Relaxed structures: Fm-3m BaF2(110) on Pnma BaCeO3(001)

2 cells of BaF2(110) on 1 of BaCeO3(001), with [001] along [100]; the film is strained by +0.9% and +0.7% in the plane and −0.6% along its normal. The learned potential PET-MAD placed the film on the substrate, for up to three pairs of terminations. DFT then relaxed up to 6 Å on each side of the interface, with the rest of the substrate held and the rest of the film rigid, and the same atoms of each slab alone.

The interface (30 Ba, 12 Ce, 36 F and 36 O atoms), relaxed in r2SCAN+rVV10:
114
Lattice="6.2092 0 0 0 8.7649 0 0 0 50.4" pbc="T T F"
O 4.169 4.437 6.977
O 4.169 8.705 6.974
O 0.321 2.191 7.373
Ba 2.969 2.19 7.705
Ce 6.001 0.055 7.842
Ce 6.003 4.326 7.841
Ba 2.92 6.574 7.803
O 0.187 6.574 7.988
O 1.745 0.226 9.195
O 1.742 4.152 9.197
O 4.987 0.353 9.725
O 4.986 4.032 9.725
O 3.32 6.574 10.422
Ba 0.192 2.193 10.949
Ce 3.11 4.386 10.928
Ba 6.097 6.573 10.94
Ce 3.11 8.762 10.929
O 2.97 2.192 11.422
O 1.368 4.756 12.33
O 1.368 8.392 12.33
O 4.472 4.756 12.692
O 4.472 8.392 12.692
O 6.108 2.191 13.573
Ba 2.965 6.574 14.028
Ce 0 0 14.069
Ba 3.244 2.191 14.11
Ce 0 4.383 14.069
O 0.101 6.574 14.565
O 1.737 0.373 15.446
O 1.737 4.009 15.446
O 4.842 0.373 15.809
O 4.842 4.009 15.809
O 3.206 6.574 16.689
Ba 0.14 2.191 17.144
Ce 3.105 0 17.185
Ce 3.105 4.383 17.185
Ba 6.07 6.574 17.226
O 3.003 2.191 17.681
O 1.368 4.756 18.562
O 1.368 8.392 18.562
O 4.472 4.756 18.925
O 4.472 8.392 18.925
O 6.042 2.194 19.849
Ba 3.262 2.183 20.292
Ce 0.014 4.396 20.313
Ba 2.975 6.571 20.294
Ce 0.009 8.751 20.313
O 0.184 6.574 20.847
O 1.746 0.471 21.635
O 1.787 3.936 21.596
O 4.842 0.227 22.062
O 4.883 4.179 22.103
O 2.983 6.572 23.041
Ce 3.04 0.035 23.403
Ba 6.196 2.182 23.374
Ce 3.038 4.355 23.391
Ba 6.064 6.549 23.573
O 3.494 2.196 23.914
O 1.335 4.378 24.596
O 1.382 0.005 24.661
F 4.525 8.13 25.18
F 4.426 4.942 25.291
Ba 2.448 2.277 26.412
Ba 2.535 6.623 26.366
F 2.773 0.074 27.616
F 2.141 4.45 27.676
F 0.684 2.146 28.232
F 0.732 6.759 28.194
Ba 5.398 0.047 28.319
F 4.155 2.374 28.262
Ba 5.652 4.472 28.316
F 4.133 6.536 28.349
F 0.826 0.066 30.416
Ba 2.416 2.263 30.38
F 4.008 4.44 30.424
Ba 2.409 6.639 30.385
F 3.949 0.074 30.46
F 0.874 4.452 30.459
Ba 5.516 0.068 32.585
F 0.852 2.26 32.585
F 3.97 2.258 32.584
Ba 5.516 4.451 32.585
F 0.852 6.643 32.585
F 3.97 6.641 32.584
F 0.866 0.067 34.748
F 3.957 0.069 34.748
Ba 2.412 2.26 34.748
F 0.866 4.45 34.748
F 3.957 4.452 34.748
Ba 2.412 6.642 34.748
Ba 5.516 0.068 36.912
F 0.852 2.26 36.912
F 3.97 2.258 36.911
Ba 5.516 4.451 36.912
F 0.852 6.643 36.912
F 3.97 6.641 36.911
F 0.863 0.066 39.096
F 3.965 0.067 39.097
Ba 2.412 2.259 39.062
F 0.863 4.449 39.096
F 3.965 4.449 39.097
Ba 2.412 6.642 39.062
F 0.863 2.256 41.244
F 3.961 2.256 41.242
F 0.863 6.639 41.244
F 3.961 6.638 41.242
Ba 5.517 0.064 41.327
Ba 5.517 4.447 41.327
Ba 2.413 2.253 43.28
Ba 2.413 6.635 43.28
F 0.988 0.061 43.365
F 3.836 0.062 43.362
F 0.988 4.444 43.365
F 3.836 4.444 43.362

The strained slab of Fm-3m BaF2(110) alone (18 Ba and 36 F atoms), relaxed in r2SCAN+rVV10:
54
Lattice="6.2092 0 0 0 8.7649 0 0 0 30.24" pbc="T T F"
F 0.993 0.064 6.502
F 3.843 0.065 6.504
F 0.991 4.445 6.502
F 3.842 4.444 6.505
Ba 2.417 2.255 6.587
Ba 2.419 6.638 6.586
Ba 5.522 0.066 8.539
Ba 5.525 4.449 8.538
F 0.868 2.259 8.626
F 3.969 2.259 8.624
F 0.868 6.641 8.624
F 3.968 6.643 8.626
F 0.866 0.068 10.776
F 3.968 0.069 10.776
Ba 2.417 2.26 10.809
F 0.868 4.451 10.775
F 3.97 4.452 10.776
Ba 2.417 6.643 10.809
Ba 5.521 0.071 12.958
F 0.857 2.263 12.958
F 3.975 2.261 12.958
Ba 5.521 4.454 12.958
F 0.857 6.646 12.958
F 3.975 6.644 12.958
F 0.871 0.07 15.121
F 3.961 0.072 15.122
Ba 2.416 2.262 15.122
F 0.871 4.452 15.121
F 3.961 4.455 15.122
Ba 2.416 6.645 15.122
Ba 5.521 0.071 17.285
F 0.857 2.263 17.285
F 3.975 2.261 17.285
Ba 5.521 4.454 17.285
F 0.857 6.646 17.285
F 3.975 6.644 17.285
Ba 2.417 2.262 19.435
Ba 2.417 6.644 19.435
F 0.868 0.069 19.469
F 3.97 0.069 19.47
F 0.868 4.451 19.469
F 3.97 4.452 19.47
F 0.867 2.259 21.618
F 3.966 2.258 21.616
F 0.867 6.641 21.618
F 3.966 6.641 21.616
Ba 5.521 0.067 21.701
Ba 5.521 4.449 21.701
F 0.992 0.064 23.738
F 3.841 0.065 23.736
Ba 2.417 2.255 23.653
F 0.992 4.446 23.738
F 3.841 4.447 23.736
Ba 2.417 6.638 23.653

The interface (30 Ba, 12 Ce, 36 F and 36 O atoms), relaxed in r2SCAN+rVV10:
114
Lattice="6.2092 0 0 0 8.7649 0 0 0 50.4" pbc="T T F"
O 2.114 4.449 6.91
O 2.113 8.697 6.907
O 5.881 2.192 7.337
Ce 0.283 0.072 7.778
Ba 3.258 2.191 7.834
Ce 0.283 4.31 7.78
Ba 3.34 6.573 7.774
O 6.104 6.575 8.002
O 4.644 0.202 9.355
O 4.643 4.18 9.356
O 1.418 0.55 9.527
O 1.416 3.826 9.526
O 2.903 6.573 10.372
Ce 3.075 0.004 10.933
Ba 6.104 2.191 10.911
Ce 3.073 4.38 10.931
Ba 6.164 6.576 10.887
O 3.244 2.191 11.436
O 1.368 4.756 12.325
O 1.368 8.392 12.325
O 4.472 4.756 12.688
O 4.472 8.392 12.688
O 6.108 2.191 13.569
Ba 2.965 6.574 14.024
Ce 0 0 14.065
Ba 3.244 2.191 14.106
Ce 0 4.383 14.065
O 0.101 6.574 14.561
O 1.737 0.373 15.442
O 1.737 4.009 15.442
O 4.842 0.373 15.805
O 4.842 4.009 15.805
O 3.206 6.574 16.686
Ba 0.14 2.191 17.14
Ce 3.105 0 17.181
Ce 3.105 4.383 17.181
Ba 6.07 6.574 17.223
O 3.003 2.191 17.677
O 1.368 4.756 18.558
O 1.368 8.392 18.558
O 4.472 4.756 18.921
O 4.472 8.392 18.921
O 0.109 2.191 19.8
Ba 3.099 2.185 20.327
Ce 6.182 4.382 20.302
Ba 2.99 6.576 20.291
Ce 6.187 8.762 20.305
O 0.012 6.572 20.863
O 1.616 0.278 21.838
O 4.695 0.571 21.847
O 4.671 3.805 21.824
O 1.582 4.111 21.871
O 3.385 6.57 23.002
Ce 3.21 0.038 23.415
Ba 0.064 2.191 23.371
Ce 3.211 4.347 23.407
Ba 0.026 6.548 23.593
O 2.716 2.194 23.957
O 4.826 4.396 24.722
O 4.776 8.742 24.781
F 1.622 8.112 25.066
F 1.697 4.982 25.171
Ba 3.537 6.611 26.41
Ba 3.657 2.26 26.46
F 3.247 0.06 27.652
F 3.894 4.441 27.744
F 1.889 2.369 28.28
F 5.309 6.752 28.273
Ba 0.642 0.042 28.388
F 5.357 2.137 28.35
Ba 0.383 4.46 28.39
F 1.905 6.523 28.382
Ba 3.611 2.256 30.441
Ba 3.619 6.628 30.443
F 2.082 0.065 30.523
F 5.202 0.051 30.48
F 2.018 4.43 30.487
F 5.155 4.444 30.525
Ba 0.509 0.058 32.648
F 2.054 2.25 32.649
F 5.172 2.248 32.648
Ba 0.509 4.44 32.648
F 2.054 6.632 32.649
F 5.172 6.63 32.648
F 2.068 0.056 34.812
F 5.158 0.059 34.812
Ba 3.613 2.249 34.812
F 2.068 4.439 34.812
F 5.158 4.441 34.812
Ba 3.613 6.631 34.812
Ba 0.509 0.058 36.975
F 2.054 2.25 36.976
F 5.172 2.248 36.975
Ba 0.509 4.44 36.975
F 2.054 6.632 36.976
F 5.172 6.63 36.975
Ba 3.614 2.249 39.125
Ba 3.614 6.631 39.125
F 2.065 0.055 39.159
F 5.167 0.056 39.161
F 2.065 4.438 39.159
F 5.167 4.438 39.161
F 2.065 2.245 41.308
F 5.163 2.245 41.306
F 2.065 6.628 41.308
F 5.163 6.627 41.306
Ba 0.509 0.053 41.391
Ba 0.509 4.436 41.391
Ba 3.615 2.242 43.343
Ba 3.615 6.624 43.343
F 2.189 0.05 43.429
F 5.038 0.051 43.426
F 2.189 4.433 43.429
F 5.038 4.434 43.426

The interface (30 Ba, 12 Ce, 36 F and 36 O atoms), relaxed in r2SCAN+rVV10:
114
Lattice="6.2092 0 0 0 8.7649 0 0 0 50.4" pbc="T T F"
O 2.03 4.409 6.601
O 4.265 8.608 6.713
O 5.993 2.202 7.255
Ba 3.218 2.223 7.535
Ce 6.077 0.022 7.614
Ce 0.231 4.331 7.556
Ba 3.081 6.569 7.643
O 0.172 6.567 7.933
O 1.827 0.322 8.861
O 4.578 4.16 9.061
O 1.424 3.908 9.295
O 5.026 0.201 9.521
O 3.132 6.577 10.256
Ce 3.095 0.003 10.702
Ba 0.049 2.192 10.7
Ce 3.088 4.376 10.716
Ba 6.092 6.571 10.716
O 3.117 2.177 11.2
O 1.368 4.756 12.101
O 1.368 8.392 12.101
O 4.472 4.756 12.463
O 4.472 8.392 12.463
O 6.108 2.191 13.344
Ce 0 0 13.84
Ce 0 4.383 13.84
Ba 2.965 6.574 13.799
Ba 3.244 2.191 13.881
O 0.101 6.574 14.336
O 1.737 0.373 15.217
O 1.737 4.009 15.217
O 4.842 0.373 15.58
O 4.842 4.009 15.58
O 3.206 6.574 16.461
Ba 0.14 2.191 16.915
Ce 3.105 0 16.956
Ce 3.105 4.383 16.956
Ba 6.07 6.574 16.998
O 3.003 2.191 17.452
O 1.368 4.756 18.333
O 1.368 8.392 18.333
O 4.472 4.756 18.696
O 4.472 8.392 18.696
O 0.096 2.176 19.686
Ce 6.184 4.393 20.058
Ba 3.036 6.552 20.108
Ce 6.196 8.739 20.071
Ba 3.143 2.184 20.161
O 6.153 6.578 20.499
O 1.866 0.102 21.332
O 4.573 3.976 21.52
O 1.501 4.321 21.761
O 4.842 0.37 21.881
O 3.418 6.613 22.853
Ba 0.079 2.233 23.063
Ba 0.036 6.429 23.127
Ce 2.999 0.014 23.177
O 2.829 2.186 23.283
Ce 3.251 4.371 23.284
O 1.13 8.58 24.202
O 5.085 4.28 24.29
F 1.725 5.17 24.932
F 4.931 1.789 26.431
Ba 0.083 4.058 26.558
Ba 0.347 8.645 26.628
F 1.667 2.038 26.782
F 5.226 6.448 26.764
Ba 3.418 1.99 28.629
F 1.881 4.343 28.646
F 1.949 8.436 28.666
F 4.934 4.133 28.803
Ba 3.56 6.365 28.77
F 4.976 8.608 28.81
F 1.934 1.987 30.84
F 5.053 1.996 30.884
Ba 0.403 4.172 30.869
F 1.95 6.381 30.899
F 5.071 6.368 30.877
Ba 0.39 8.577 30.885
Ba 3.503 1.991 33.041
F 1.957 4.181 33.041
F 5.048 4.184 33.042
Ba 3.503 6.374 33.041
F 1.957 8.564 33.041
F 5.048 8.566 33.042
F 1.943 1.992 35.205
F 5.062 1.99 35.205
Ba 0.398 4.183 35.205
F 1.943 6.375 35.205
F 5.062 6.373 35.205
Ba 0.398 8.565 35.205
Ba 3.503 1.991 37.368
F 1.957 4.181 37.368
F 5.048 4.184 37.369
Ba 3.503 6.374 37.368
F 1.957 8.564 37.368
F 5.048 8.566 37.369
Ba 0.399 4.183 39.518
Ba 0.399 8.565 39.518
F 1.952 1.99 39.554
F 5.059 1.989 39.552
F 1.952 6.372 39.554
F 5.059 6.372 39.552
F 1.948 4.179 41.699
F 5.059 4.179 41.701
F 1.948 8.561 41.699
F 5.059 8.562 41.701
Ba 3.503 1.987 41.784
Ba 3.503 6.37 41.784
Ba 0.4 4.176 43.736
Ba 0.4 8.558 43.736
F 1.823 1.985 43.819
F 5.184 1.984 43.822
F 1.823 6.367 43.819
F 5.184 6.367 43.822
